Relaxed structures: amorphous Hf85Zr9Sc6 oxynitride with 50% N

A learned potential made each cell by melting and quenching, and DFT then relaxed it at 0 K.

A cell of the glass, with its volume free (Hf32N30O30Sc2Zr4), relaxed in r2SCAN+rVV10:
98
Lattice="10.7606 0 0 0 10.7606 0 0 0 10.7606" pbc="T T T"
Hf 2.025 4.16 0.122
Hf 9.587 5.779 0.094
Hf 5.557 6.039 0.196
O 6.472 7.801 0.162
Zr 1.952 0.591 0.267
O 3.82 7.554 0.382
Hf 4.794 2.874 0.742
O 6.393 4.189 0.783
N 3.837 4.816 0.922
O 0.209 7.002 0.955
N 0.873 9.706 0.955
N 3.603 10.363 0.959
Hf 7.498 0.231 1.057
O 2.827 2.395 1.116
N 8.829 9.371 1.236
Hf 9.757 2.527 1.385
O 0.56 4.152 1.702
Sc 2.331 8.384 1.673
O 8.62 6.378 1.764
N 0.541 1.31 1.924
O 5.939 1.685 1.869
N 6.013 9.69 1.932
Zr 7.329 8.154 2.234
O 8.34 3.532 2.352
O 5.874 6.39 2.401
Hf 10.31 10.313 2.524
N 8.677 0.956 2.668
N 2.18 6.676 2.821
Hf 4.339 10.59 2.856
Sc 7.505 5.156 2.953
Hf 3.898 5.686 3.046
Hf 0.111 6.417 2.996
Hf 1.667 2.74 3.089
O 3.14 9.11 3.466
Hf 7.299 2.145 3.57
N 0.093 8.358 3.596
N 2.987 1.246 3.776
O 6.116 3.856 4.04
N 3.194 3.965 3.964
O 9.244 5.466 4.061
N 7.669 8.522 4.246
N 5.784 0.84 4.42
N 0.436 2.54 4.737
O 10.503 10.632 4.703
Hf 4.367 2.421 4.906
Hf 2.094 7.822 4.938
N 3.872 6.553 4.958
N 0.933 5.864 5.059
Hf 9.558 8.761 5.156
Hf 1.715 0.693 5.318
N 8.364 2.94 5.282
Hf 6.526 9.914 5.352
Hf 10.245 4.403 5.462
Hf 2.664 4.927 5.838
Hf 9.518 1.349 5.886
O 4.948 8.894 6.012
Hf 6.889 4.258 6.064
O 8.409 10.329 6.134
N 2.342 9.683 6.213
O 6.666 6.249 6.318
N 4.735 4.001 6.397
N 3.273 1.584 6.516
N 0.086 8.161 6.596
Hf 4.795 7.041 6.738
O 1.277 4.055 7.122
N 9.38 5.398 7.078
O 5.994 0.048 7.25
N 0.391 1.142 7.197
N 2.674 6.62 7.217
Hf 3.916 10.39 7.411
Zr 0.432 6.428 7.685
O 8.47 1.519 7.78
Hf 0.865 9.698 7.823
O 7.507 8.328 7.864
Hf 2.015 2.214 8.053
N 7.001 4.103 8.077
Hf 7.866 6.323 8.114
Hf 7.646 10.251 8.274
Hf 4.918 4.013 8.389
O 4.274 8.742 8.718
N 2.496 0.274 8.887
N 4.943 6 8.898
N 9.805 10.144 9.029
Hf 9.934 1.39 9.08
Hf 2.937 7.124 9.245
N 1.265 8.257 9.177
O 3.189 3.37 9.324
O 9.628 6.983 9.256
O 5.645 2.51 9.747
O 1.429 5.603 9.654
O 0.866 2.303 9.942
Hf 7.53 3.452 9.94
O 6.563 10.426 9.973
O 7.652 5.614 10.068
O 9.575 3.868 10.4
Zr 10.341 8.728 10.52
N 8.539 1.644 10.638
Hf 5.058 9.241 10.705

A cell of the glass, with its volume free (Hf33N30O30Sc2Zr3), relaxed in r2SCAN+rVV10:
98
Lattice="10.7438 0 0 0 10.7438 0 0 0 10.7438" pbc="T T T"
N 3.172 0.856 0.175
Hf 7.108 1.63 0.158
O 0.386 8.33 0.181
O 0.154 0.801 0.335
O 3.617 3.88 0.346
N 5.737 5.826 0.31
Hf 1.603 10.109 0.336
N 2.744 6.271 0.4
O 6.564 3.474 0.739
O 0.495 3.898 0.74
N 8.714 5.82 0.681
Hf 0.891 5.879 1.165
Hf 4.668 10.159 1.247
Hf 9.401 7.96 1.455
O 8.308 0.925 1.624
Hf 3.323 2.315 1.557
N 4.736 8.093 1.555
Hf 10.268 2.303 1.682
O 5.138 1.451 1.857
Hf 3.965 5.404 1.901
Hf 7.347 4.812 1.994
O 2.337 9.942 2.189
O 10.206 9.722 2.264
O 9.037 3.687 2.453
N 1.588 1.911 2.684
N 2.099 5.112 2.776
N 10.485 6.814 2.833
N 7.934 8.217 2.824
O 4.157 3.592 3.015
N 6.139 10.212 2.968
O 5.685 5.863 3.081
Hf 5.878 8.16 3.185
Hf 8.369 10.415 3.163
Zr 0.874 10.729 3.45
O 6.791 3.222 3.519
O 9.957 1.261 3.556
Hf 5.845 1.409 3.833
Hf 2.218 3.249 4.196
Hf 0.931 5.914 4.244
Hf 8.894 7.128 4.381
Zr 8.8 3.296 4.526
N 7.935 5.276 4.54
N 0.225 3.951 4.656
O 7.714 0.842 4.759
N 4.029 1.274 4.765
Hf 5.649 4.58 4.819
O 9.696 9.258 4.852
O 5.031 8.641 4.974
N 2.159 7.166 5.334
Sc 3.708 10.145 5.426
N 1.549 10.158 5.392
N 3.674 4.326 5.525
N 10.214 6.469 5.848
O 7.778 7.807 5.991
Hf 0.606 8.216 6.012
N 1.786 2.529 6.161
N 6.025 2.898 6.152
N 5.759 6.035 6.321
Zr 8.586 10.114 6.45
Hf 3.987 2.49 6.566
N 8.9 3.722 6.668
Hf 0.292 3.96 6.745
Hf 3.474 6.039 6.699
Hf 5.901 8.115 6.748
Hf 7.958 5.637 6.764
Hf 1.245 0.789 6.858
O 9.967 0.986 7.042
O 3.908 8.124 7.266
N 6.675 10.025 7.257
N 3.441 0.338 7.4
O 1.77 5.114 7.442
Hf 7.266 2.739 7.718
O 1.137 8.038 7.932
N 9.335 9.267 8.091
Hf 2.678 9.294 8.253
O 8.918 6.34 8.468
O 3.53 2.934 8.629
N 7.059 4.645 8.615
O 0.246 3.001 8.674
N 3.987 5.696 8.799
O 1.111 10.706 8.849
O 6.174 7.859 8.948
O 8.145 0.872 9.131
Hf 10.286 7.684 9.142
Hf 7.35 9.63 9.149
Hf 10.138 1.241 9.236
N 5.912 2.237 9.189
Hf 4.33 0.938 9.268
Hf 2.274 4.752 9.437
Hf 5.264 4.164 9.687
N 0.49 5.822 9.739
Hf 7.353 6.394 9.921
Sc 9.752 4.477 9.965
N 3.339 9.202 10.076
Hf 4.306 7.289 10.302
O 8.429 8.264 10.378
N 5.935 10.595 10.422
O 9.1 2.591 10.559

A cell of the glass, with its volume free (Hf33N31O30Sc3Zr3), relaxed in r2SCAN+rVV10:
100
Lattice="10.8156 0 0 0 10.8156 0 0 0 10.8156" pbc="T T T"
O 3.787 9.994 0.134
N 7.9 3.479 0.208
Hf 6.752 5.221 0.365
O 3.505 7.095 0.449
Sc 10.801 9.469 0.355
O 9.863 0.575 0.484
O 1.244 8.058 0.559
Hf 4.009 2.908 0.719
N 0.21 5.46 0.667
O 2.718 4.709 0.84
O 10.488 2.959 0.964
O 1.518 10.673 1.272
Hf 8.689 2.149 1.483
O 2.058 2.4 1.468
N 9.175 8.689 1.462
Hf 2.787 8.946 1.606
Hf 5.491 10.783 1.603
N 7.481 0.524 1.735
Hf 9.413 6.532 1.696
O 5.238 4.313 1.846
Hf 0.995 4.111 2.022
N 5.053 8.68 1.976
N 7.534 5.877 2.137
O 4.149 1.416 2.158
Zr 3.64 5.963 2.344
Hf 2.161 1.065 3.028
N 2.315 7.419 3.032
N 10.299 5.137 3.123
O 8.166 2.92 3.26
Hf 9.204 9.363 3.345
O 2.87 9.985 3.437
Hf 6.513 4.759 3.549
O 0.228 10.384 3.579
N 2.472 4.745 3.737
O 5.8 10.628 3.698
N 0.466 2.382 3.844
N 5.162 6.342 3.836
Hf 5.653 8.542 4.014
N 10.321 7.79 4.089
Hf 7.01 1.426 4.219
Hf 0.945 6.144 4.207
O 8.695 0.246 4.543
Hf 1.44 8.922 4.455
Hf 9.652 3.819 4.604
O 3.054 1.768 4.707
N 7.657 8.524 4.724
N 5.91 3.063 4.884
N 7.997 5.119 4.986
Hf 1.792 3.296 5.332
Hf 10.673 0.646 5.387
Zr 3.952 6.328 5.482
Hf 8.82 6.959 5.489
N 0.286 4.952 5.798
N 2.074 7.318 5.778
N 4.736 8.212 5.941
O 8.53 2.654 6.014
O 6.432 0.58 6.094
N 1.29 10.091 6.192
Zr 4.652 1.84 6.256
Hf 7.808 10.028 6.354
N 0.47 2.147 6.595
Hf 7.062 4.16 6.685
N 9.519 0.067 7.05
N 3.033 3.135 7.022
N 5.123 5.516 6.987
N 9.985 7.727 7.041
Hf 3.036 9.041 7.176
O 7.686 6.264 7.279
Hf 0.871 6.421 7.37
N 3.587 0.314 7.534
N 5.694 2.866 7.739
Hf 9.467 2.051 7.844
Hf 5.895 7.359 7.761
O 7.333 8.785 7.797
Hf 1.923 1.591 7.977
Hf 0.036 9.442 7.968
Hf 4.154 4.295 8.307
O 8.3 3.733 8.379
N 1.673 8.143 8.436
O 2.521 5.506 8.634
O 4.535 8.707 8.691
Hf 8.86 7.162 8.821
N 10.567 5.908 8.989
O 8.052 1.032 9.207
N 0.094 2.687 9.214
O 0.932 0.081 9.255
Sc 4.462 0.169 9.41
Sc 6.736 2.578 9.511
N 9.491 9.029 9.556
N 6.243 6.767 9.743
O 2.88 2.002 9.857
O 5.14 4.067 10.123
Hf 9.845 4.298 10.109
Hf 1.627 6.372 10.301
O 6.262 9.881 10.498
O 8.594 6.057 10.601
Hf 5.107 8.183 10.64
Hf 8.188 10.334 10.572
O 5.378 1.503 10.701
Hf 0.866 1.528 10.772

A cell of the glass, with its volume free (Hf32N30O30Sc2Zr4), relaxed in r2SCAN+rVV10:
98
Lattice="10.8436 0 0 0 10.8436 0 0 0 10.8436" pbc="T T T"
Hf 2.247 1.528 0.244
N 3.646 6.593 0.383
O 6.364 7.931 0.407
N 9.754 8.665 0.586
N 6.141 4.912 0.652
N 0.938 5.23 0.684
O 2.313 9.102 0.764
Hf 4.545 8.709 0.914
Hf 7.783 9.382 0.93
N 3.513 3.539 0.982
O 0.622 0.148 1.147
N 9.098 3.108 1.104
N 8.761 6.192 1.081
Hf 1.845 7.057 1.182
O 0.848 2.644 1.383
N 6.046 2.116 1.583
N 8.474 0.473 1.736
Zr 7.877 4.542 1.802
Hf 4.476 5.438 1.948
O 5.932 9.951 1.859
O 3.004 0.783 2.016
Hf 10.266 1.382 2.319
Hf 9.639 7.615 2.48
O 0.777 8.243 2.63
Hf 4.125 2.397 2.72
Hf 1.006 4.424 2.685
O 3.679 8.912 2.766
Hf 1.87 10.03 2.804
Hf 6.693 0.635 2.874
O 8.234 8.947 3.008
N 2.5 6.001 3.1
N 5.511 6.755 3.171
N 10.566 5.83 3.51
N 4.832 4.096 3.648
O 10.423 2.916 3.812
O 2.302 3.061 3.846
N 0.305 0.304 3.893
O 8.007 4.537 3.931
O 4.937 1.093 4.094
Zr 3.992 7.664 4.325
Hf 6.203 5.415 4.493
Hf 1.028 7.367 4.606
O 9.921 8.062 4.595
N 7.635 0.919 4.726
N 2.182 9.138 4.812
Sc 9.016 9.96 4.795
Hf 0.788 1.882 5.195
Sc 8.658 2.718 5.165
Hf 3.282 4.454 5.168
Hf 9.335 5.934 5.219
O 7.509 6.629 5.64
O 2.573 6.479 5.698
Hf 5.739 1.638 5.894
N 4.861 5.769 5.972
N 4.638 8.584 6.074
O 1.645 3.718 6.338
N 4.302 3.115 6.387
N 9.595 4.348 6.436
O 0.096 6.621 6.363
N 10.069 1.701 6.494
O 8.324 9.184 6.475
Hf 3.123 10.011 6.497
N 7.044 3.16 6.583
O 1.897 0.991 6.829
Zr 6.432 7.913 6.855
N 4.603 0.632 7.338
Hf 0.493 5.007 7.446
Hf 5.594 4.5 7.507
Hf 3.502 7.069 7.494
O 2.562 8.782 7.863
Hf 3.292 2.27 7.995
Hf 8.597 3.536 8.046
O 6.439 9.589 7.977
Hf 0.141 1.147 8.259
N 5.402 6.754 8.343
O 2.205 5.806 8.397
Hf 8.444 9.401 8.51
O 10.35 10.103 8.655
O 7.178 4.695 8.872
N 4.273 3.974 9.005
N 10.043 4.941 9.098
N 8.256 7.465 9.057
Hf 5.585 0.136 9.174
N 9.534 2.115 9.389
N 1.56 3.005 9.418
O 6.577 2.063 9.489
O 1.61 0.345 9.578
O 4.012 1.509 9.926
Hf 6.625 6.42 9.958
Hf 2.713 4.768 10.11
O 0.862 7.537 10.108
O 4.48 9.733 10.133
N 7.586 10.517 10.062
Hf 9.816 6.746 10.24
Zr 0.633 9.528 10.429
Hf 10.629 3.598 10.561
Hf 5.314 3.14 10.713
Hf 8.051 1.572 10.831

A cell of the glass, with its volume free (Hf34N31O32Sc3Zr3), relaxed in r2SCAN+rVV10:
103
Lattice="10.9511 0 0 0 10.9511 0 0 0 10.9511" pbc="T T T"
Hf 8.998 2.4 0.041
N 1.949 5.161 0.247
N 4.953 3.713 0.33
O 2.908 8.01 0.282
N 0.128 1.918 0.418
O 5.137 6.507 0.389
N 6.716 8.995 0.429
N 3.798 10.587 0.396
O 9.918 4.327 0.471
O 10.453 6.909 0.513
Hf 0.656 10.713 0.713
Hf 3.783 1.542 1.316
N 7.276 5.357 1.26
Sc 1.357 6.964 1.31
Hf 0.687 3.727 1.401
Hf 8.543 9.786 1.392
N 5.808 1.238 1.509
Hf 3.746 5.007 1.469
Hf 9.19 5.789 1.74
O 1.062 8.963 1.812
N 8.385 2.582 1.949
Hf 6.455 7.432 1.883
O 2.576 3.144 1.969
O 2.036 0.531 2.124
Hf 6.494 3.396 2.054
Hf 3.312 8.883 2.218
N 8.521 7.835 2.293
N 10.218 10.827 2.28
O 0.372 5.552 2.493
N 3.268 6.773 2.697
N 5.229 9.058 2.822
N 4.67 4.29 3.145
Hf 9.494 1.593 3.225
O 7.794 10.753 3.241
Hf 5.794 10.928 3.277
N 0.201 3.02 3.412
O 4.098 1.334 3.519
Hf 0.327 9.703 3.747
Hf 1.935 1.816 3.764
O 9.027 5.384 3.835
N 6.614 6.58 3.94
O 2.303 9.053 3.99
N 6.852 3.1 4.139
Hf 4.704 6.117 4.258
Hf 0.054 5.052 4.416
Hf 8.449 7.486 4.444
N 0.887 0.434 4.794
Hf 4.947 2.986 4.867
O 0.016 7.114 4.882
N 9.574 9.227 4.887
O 8.874 1.431 5.145
Hf 7.426 4.7 5.207
Sc 2.135 7.517 5.275
O 5.978 10.907 5.328
O 2.837 2.757 5.359
O 1.848 5.323 5.384
Zr 8.137 10.519 5.684
N 5.426 4.819 5.804
O 7.189 8.598 5.865
O 3.97 7.055 5.95
O 10.658 3.951 6.162
N 8.658 6.342 6.378
N 1.364 8.828 6.624
Hf 1.78 3.794 6.705
Hf 10.416 8.345 6.718
Hf 1.325 10.827 6.727
Hf 9.931 1.984 6.771
O 5.47 2.169 6.772
O 8.237 3.55 6.904
N 10.15 10.774 7.042
Hf 5.369 0.226 7.207
O 3.297 0.21 7.349
O 1.012 1.945 7.279
Hf 4.576 5.786 7.512
Hf 7.437 7.539 7.537
N 7.416 0.386 7.727
Sc 9.672 5.114 7.835
Hf 7.07 2.57 8.226
N 3.043 4.46 8.165
N 8.852 8.758 8.272
N 0.021 6.795 8.406
N 5.771 4.256 8.521
O 0.529 4.126 8.629
N 5.867 6.916 8.729
N 9.589 1.975 8.812
O 3.224 7.014 8.773
Hf 9.114 10.755 8.94
O 4.958 9.777 8.966
O 5.252 1.422 9.231
Hf 1.699 5.74 9.258
O 8.392 6.104 9.265
Hf 0.701 2.073 9.421
Hf 4.286 3.253 9.442
Zr 3.151 0.058 9.469
N 1.09 10.95 9.469
Hf 9.721 7.587 9.768
O 7.612 3.46 9.999
Hf 4.542 7.98 9.979
O 2.756 2.008 10.131
Hf 6.589 5.314 10.155
O 9.955 9.51 10.736
Zr 6.107 10.884 10.747
N 8.108 0.463 10.768

A cell of the glass, with its volume free (Hf32N30O30Sc2Zr4), relaxed in r2SCAN+rVV10:
98
Lattice="10.7324 0 0 0 10.7324 0 0 0 10.7324" pbc="T T T"
Sc 1.834 0.711 0.129
N 7.197 8.729 0.24
Hf 9.156 8.955 0.311
Hf 8.044 4.137 0.354
Hf 3.062 8.176 0.521
N 6.847 0.711 0.565
O 3.815 1.294 0.901
Hf 0.872 3.549 0.939
O 9.764 0.027 0.991
Zr 4.434 4.941 1.186
N 6.109 3.51 1.336
Hf 10.319 6.515 1.438
O 5.966 6.492 1.503
Hf 5.756 9.86 1.641
N 9.057 2.699 1.651
N 2.79 3.874 1.85
N 8.481 5.488 1.833
O 1.429 7.647 1.823
N 1.341 1.66 1.988
N 3.797 9.086 2.345
Hf 7.028 1.934 2.423
N 9.242 8.084 2.361
N 0.37 4.9 2.487
Hf 10.172 1.119 2.557
Hf 3.254 2.067 2.699
O 3.744 6.07 2.841
Hf 7.44 6.827 2.894
O 5.323 0.846 3.011
N 6.615 8.823 3.206
Sc 1.868 9.097 3.187
Zr 9.221 4.217 3.313
N 8.35 0.643 3.532
Hf 1.985 5.447 3.573
Hf 4.617 7.712 3.733
O 0.162 10.186 3.788
Hf 8.619 9.389 3.867
N 7.483 3.207 4.049
O 2.705 0.47 4.294
O 5.958 6.177 4.3
O 4.627 3.187 4.426
O 8.614 5.852 4.38
O 2.52 7.68 4.394
O 10.166 2.727 4.603
O 2.151 3.747 4.623
Zr 4.837 0.021 4.916
Hf 6.203 4.304 5.171
Hf 8.435 1.75 5.329
N 0.617 6.02 5.302
N 4.853 8.83 5.446
O 8.4 8.383 5.58
Hf 1.011 0.23 5.675
O 6.671 0.689 5.722
O 9.658 0.147 6.025
Hf 0.594 4.025 6.049
Hf 3.45 2.95 6.135
Hf 9.303 6.454 6.195
Hf 1.951 7.35 6.417
N 4.176 1.027 6.628
O 7.23 5.841 6.603
N 1.206 1.947 6.665
O 7.562 3.097 6.657
O 3.753 6.537 6.68
Zr 5.708 7.616 6.905
N 1.77 9.52 6.972
N 5.17 3.726 7.081
O 10.226 7.891 7.32
Hf 6.135 1.681 7.441
N 2.226 4.215 7.352
Hf 8.711 9.554 7.428
N 9.918 4.857 7.452
Hf 3.347 10.48 8.119
Hf 6.843 4.575 8.178
N 7.189 8.375 8.176
O 4.72 9.055 8.185
N 7.682 0.455 8.291
O 5.429 6.162 8.478
N 1.778 6.877 8.476
Hf 1.333 2.665 8.598
Hf 3.448 5.441 8.624
Hf 0.685 8.734 8.884
O 5.109 0.813 9.037
Hf 0.165 5.706 9.079
O 2.687 1.426 9.178
Hf 6.354 9.882 9.344
N 9.751 9.951 9.25
N 7.285 2.899 9.458
O 4.425 3.936 9.909
O 1.655 4.397 9.861
O 7.447 5.671 9.86
Hf 8.842 1.162 10.005
N 2.185 9.604 10.001
N 0.072 2.033 10.072
Hf 6.021 7.098 10.285
N 10.386 7.417 10.28
Hf 5.38 2.244 10.528
N 3.898 6.465 10.55
O 10.074 4.776 10.725
O 4.851 9.019 10.692
